Relaxed crystal structures

Zr6Ta2O17 (Ima2), relaxed in r2SCAN:
{"group": "Ima2", "cell": {"a": 41.255, "b": 4.964, "c": 5.321}, "sites": [["Ta", "4a", 0, 0, 0.9297], ["Zr", "8c", 0.0668, 0.5163, 0.037], ["Zr", "8c", 0.1288, 0.9823, 0.9654], ["Zr", "8c", 0.1901, 0.5126, 0.0335], ["Ta", "4b", 0.25, 0.9888, 0.95], ["O", "8c", 0.0224, 0.2699, 0.1206], ["O", "8c", 0.0844, 0.3128, 0.3614], ["O", "8c", 0.1443, 0.3292, 0.1255], ["O", "8c", 0.2011, 0.3646, 0.3977], ["O", "4b", 0.25, 0.3427, 0.1083], ["O", "8c", 0.0359, 0.7243, 0.3258], ["O", "8c", 0.0968, 0.7923, 0.2303], ["O", "8c", 0.1594, 0.7965, 0.2632], ["O", "8c", 0.2217, 0.8029, 0.2342]]}

Hf2Zr6Ta2O21 (Ima2), relaxed in r2SCAN:
{"group": "Ima2", "cell": {"a": 51.356, "b": 4.976, "c": 5.303}, "sites": [["Ta", "4a", 0, 0, 0.93], ["Hf", "8c", 0.0533, 0.5169, 0.0382], ["Zr", "8c", 0.1027, 0.9853, 0.9693], ["Zr", "8c", 0.1527, 0.5202, 0.0365], ["Zr", "8c", 0.2019, 0.9882, 0.9689], ["Ta", "4b", 0.25, 0.5116, 0.0517], ["O", "8c", 0.018, 0.2735, 0.1169], ["O", "8c", 0.0674, 0.3096, 0.3571], ["O", "8c", 0.1161, 0.3236, 0.1317], ["O", "8c", 0.1647, 0.3299, 0.3774], ["O", "8c", 0.2106, 0.3649, 0.1038], ["O", "4b", 0.25, 0.3422, 0.3937], ["O", "8c", 0.0286, 0.726, 0.3238], ["O", "8c", 0.0769, 0.7917, 0.2319], ["O", "8c", 0.1273, 0.7915, 0.2704], ["O", "8c", 0.1774, 0.7967, 0.2401], ["O", "8c", 0.2273, 0.8023, 0.2676]]}

Zr6TaSbO17 (Ima2), relaxed in r2SCAN:
{"group": "Ima2", "cell": {"a": 41.477, "b": 4.965, "c": 5.323}, "sites": [["Sb", "4a", 0, 0, 0.8913], ["Zr", "8c", 0.0678, 0.5159, 0.0378], ["Zr", "8c", 0.1294, 0.9828, 0.9654], ["Zr", "8c", 0.1905, 0.5126, 0.0335], ["Ta", "4b", 0.25, 0.9888, 0.9499], ["O", "8c", 0.0217, 0.2692, 0.1173], ["O", "8c", 0.0855, 0.3095, 0.3589], ["O", "8c", 0.1449, 0.3289, 0.1257], ["O", "8c", 0.2014, 0.3646, 0.3977], ["O", "4b", 0.25, 0.3428, 0.1083], ["O", "8c", 0.0383, 0.7111, 0.3405], ["O", "8c", 0.0976, 0.7915, 0.2293], ["O", "8c", 0.1599, 0.7964, 0.2635], ["O", "8c", 0.2219, 0.803, 0.2342]]}

Ba8Zr7TiO24 (Pm-3m), relaxed in r2SCAN:
{"group": "Pm-3m", "cell": {"a": 8.36}, "sites": [["Ti", "1a", 0, 0, 0], ["Zr", "3d", 0.5, 0, 0], ["Zr", "3c", 0, 0.5, 0.5], ["Zr", "1b", 0.5, 0.5, 0.5], ["Ba", "8g", 0.2473, 0.2473, 0.2473], ["O", "6e", 0.2413, 0, 0], ["O", "12h", 0.249, 0.5, 0], ["O", "6f", 0.2493, 0.5, 0.5]]}

Ba7Zr6TiO21 (R-3), relaxed in r2SCAN:
{"group": "R-3", "cell": {"a": 15.618, "c": 7.232}, "sites": [["Ti", "3a", 0, 0, 0], ["Zr", "18f", 0.2365, 0.1899, 0.3307], ["Ba", "3b", 0, 0, 0.5], ["Ba", "18f", 0.2351, 0.1882, 0.8349], ["O", "18f", 0.1146, 0.0916, 0.1593], ["O", "18f", 0.3573, 0.2846, 0.497], ["O", "18f", 0.5958, 0.4751, 0.8326], ["O", "9d", 0.5, 0, 0.5]]}

TlBa6Zr6TaO21 (R-3), relaxed in r2SCAN:
{"group": "R-3", "cell": {"a": 15.633, "c": 7.268}, "sites": [["Ta", "3a", 0, 0, 0], ["Zr", "18f", 0.2371, 0.1896, 0.3337], ["Tl", "3b", 0, 0, 0.5], ["Ba", "18f", 0.2381, 0.1908, 0.8332], ["O", "18f", 0.1163, 0.0926, 0.1544], ["O", "18f", 0.3586, 0.2868, 0.493], ["O", "18f", 0.5931, 0.48, 0.8342], ["O", "9d", 0.5, 0, 0.5]]}

Ba7HfZr6O21 (R-3), relaxed in r2SCAN:
{"group": "R-3", "cell": {"a": 15.719, "c": 7.276}, "sites": [["Hf", "3a", 0, 0, 0], ["Zr", "18f", 0.2377, 0.1903, 0.3327], ["Ba", "3b", 0, 0, 0.5], ["Ba", "18f", 0.2381, 0.1905, 0.8332], ["O", "18f", 0.1184, 0.0947, 0.1657], ["O", "18f", 0.3571, 0.2856, 0.4995], ["O", "18f", 0.5953, 0.4761, 0.8333], ["O", "9d", 0.5, 0, 0.5]]}

Zr8Ta3SbO26 (Pnc2), relaxed in r2SCAN:
{"group": "Pnc2", "cell": {"a": 31.204, "b": 4.928, "c": 5.339}, "sites": [["Ta", "2a", 0, 0, 0.93], ["Sb", "2b", 0.5, 0, 0.8936], ["Zr", "4c", 0.0887, 0.5187, 0.0432], ["Zr", "4c", 0.1698, 0.9892, 0.9695], ["Ta", "4c", 0.2491, 0.5121, 0.0543], ["Zr", "4c", 0.3284, 0.9896, 0.9696], ["Zr", "4c", 0.4095, 0.5182, 0.044], ["O", "4c", 0.0294, 0.2714, 0.1214], ["O", "4c", 0.1107, 0.3178, 0.37], ["O", "4c", 0.1849, 0.3658, 0.1066], ["O", "4c", 0.249, 0.344, 0.3964], ["O", "4c", 0.3132, 0.3655, 0.107], ["O", "4c", 0.3873, 0.3145, 0.3679], ["O", "4c", 0.4712, 0.2696, 0.1198], ["O", "4c", 0.0476, 0.7266, 0.3289], ["O", "4c", 0.1285, 0.7974, 0.2393], ["O", "4c", 0.2116, 0.8045, 0.2694], ["O", "4c", 0.2867, 0.8044, 0.2698], ["O", "4c", 0.3699, 0.7966, 0.2383], ["O", "4c", 0.4492, 0.7142, 0.343]]}

Zr8Ta3SbO26 (Pnc2), relaxed in PBEsol:
{"group": "Pnc2", "cell": {"a": 31.03, "b": 4.914, "c": 5.321}, "sites": [["Ta", "2a", 0, 0, 0.93], ["Sb", "2b", 0.5, 0, 0.894], ["Zr", "4c", 0.0887, 0.5192, 0.0421], ["Zr", "4c", 0.1698, 0.9887, 0.9675], ["Ta", "4c", 0.2489, 0.5129, 0.0534], ["Zr", "4c", 0.3281, 0.9891, 0.9675], ["Zr", "4c", 0.4091, 0.5184, 0.0425], ["O", "4c", 0.0297, 0.2739, 0.1202], ["O", "4c", 0.1106, 0.3194, 0.3696], ["O", "4c", 0.1846, 0.3668, 0.1043], ["O", "4c", 0.2488, 0.3469, 0.3971], ["O", "4c", 0.313, 0.3665, 0.1046], ["O", "4c", 0.3869, 0.3161, 0.3673], ["O", "4c", 0.4704, 0.2708, 0.1191], ["O", "4c", 0.0474, 0.7297, 0.3247], ["O", "4c", 0.1284, 0.7985, 0.2392], ["O", "4c", 0.2113, 0.8057, 0.2668], ["O", "4c", 0.2866, 0.8056, 0.2671], ["O", "4c", 0.3696, 0.7977, 0.2378], ["O", "4c", 0.4489, 0.7177, 0.3383]]}

TlBa6Zr6SbO21 (R-3), relaxed in r2SCAN:
{"group": "R-3", "cell": {"a": 15.625, "c": 7.261}, "sites": [["Sb", "3a", 0, 0, 0], ["Zr", "18f", 0.2369, 0.1895, 0.3333], ["Tl", "3b", 0, 0, 0.5], ["Ba", "18f", 0.2384, 0.1911, 0.8327], ["O", "18f", 0.1165, 0.093, 0.1541], ["O", "18f", 0.3579, 0.2866, 0.4926], ["O", "18f", 0.5927, 0.4798, 0.8346], ["O", "9d", 0.5, 0, 0.5]]}

Zr8Ta3SbO26 (C2), relaxed in r2SCAN:
{"group": "I2", "cell": {"a": 4.93, "b": 5.339, "c": 31.2, "beta": 89.63}, "sites": [["Ta", "2a", 0, 0.922, 0], ["Sb", "2b", 0, 0.9081, 0.5], ["Zr", "4c", 0.5237, 0.0469, 0.09], ["Zr", "4c", 0.9872, 0.5476, 0.089], ["Zr", "4c", 0.9915, 0.9735, 0.1707], ["Zr", "4c", 0.5129, 0.4736, 0.1707], ["Ta", "4c", 0.5121, 0.0582, 0.25], ["O", "4c", 0.274, 0.1251, 0.0291], ["O", "4c", 0.2312, 0.6266, 0.0287], ["O", "4c", 0.32, 0.373, 0.1117], ["O", "4c", 0.1869, 0.8735, 0.1115], ["O", "4c", 0.3678, 0.11, 0.1857], ["O", "4c", 0.1367, 0.6114, 0.1859], ["O", "4c", 0.3439, 0.4002, 0.2498], ["O", "4c", 0.7265, 0.3395, 0.0492], ["O", "4c", 0.7835, 0.8384, 0.0493], ["O", "4c", 0.8011, 0.2426, 0.1292], ["O", "4c", 0.7071, 0.7426, 0.1295], ["O", "4c", 0.8057, 0.2735, 0.2123], ["O", "4c", 0.6969, 0.7735, 0.2126]]}

Zr8Ta3SbO26 (P1), relaxed in r2SCAN:
{"group": "P1", "cell": {"a": 16.925, "b": 5.091, "c": 5.379, "alpha": 89.91, "beta": 79.88, "gamma": 81.37}, "sites": [["Sb", "1a", 0.0079, 0.0078, 0.8726], ["Ta", "1a", 0.0008, 0.5171, 0.3796], ["Zr", "1a", 0.1722, 0.4421, -0.0602], ["Zr", "1a", 0.1729, 0.8798, 0.4354], ["Zr", "1a", 0.3144, 0.8774, 0.8391], ["Zr", "1a", 0.3143, 0.3057, 0.3399], ["Zr", "1a", 0.485, 0.2919, 0.9118], ["Zr", "1a", 0.4851, 0.7196, 0.412], ["Zr", "1a", 0.6268, 0.7181, 0.8142], ["Zr", "1a", 0.6267, 0.1536, 0.3129], ["Ta", "1a", 0.7952, 0.1083, 0.8599], ["Ta", "1a", 0.7934, 0.5946, 0.3603], ["O", "1a", 0.98, 0.8179, 0.1817], ["O", "1a", 0.9808, 0.7051, 0.6833], ["O", "1a", 0.0574, 0.2853, 0.0399], ["O", "1a", 0.0571, 0.1552, 0.5405], ["O", "1a", 0.1181, 0.5893, 0.3147], ["O", "1a", 0.1179, 0.7913, 0.8174], ["O", "1a", 0.228, 0.1226, 0.1635], ["O", "1a", 0.2282, 0.1466, 0.6639], ["O", "1a", 0.2597, 0.6157, 0.0994], ["O", "1a", 0.2584, 0.6218, 0.6006], ["O", "1a", 0.3798, 0.1206, -0.0107], ["O", "1a", 0.3799, -0.0041, 0.4885], ["O", "1a", 0.4182, 0.4783, 0.2626], ["O", "1a", 0.4181, 0.5997, 0.7619], ["O", "1a", 0.5385, -0.0171, 0.1527], ["O", "1a", 0.5381, 0.9756, 0.6534], ["O", "1a", 0.5703, 0.476, 1.0883], ["O", "1a", 0.5704, 0.4506, 0.5883], ["O", "1a", 0.6811, 1.0055, 0.9396], ["O", "1a", 0.6802, 0.8107, 0.4398], ["O", "1a", 0.7398, 0.3146, 0.2194], ["O", "1a", 0.7401, 0.443, 0.7204], ["O", "1a", 0.8155, 0.7907, 0.0759], ["O", "1a", 0.8152, 0.8917, 0.5759], ["O", "1a", 0.8996, 0.1984, 0.881], ["O", "1a", 0.8979, 0.401, 0.3809]]}
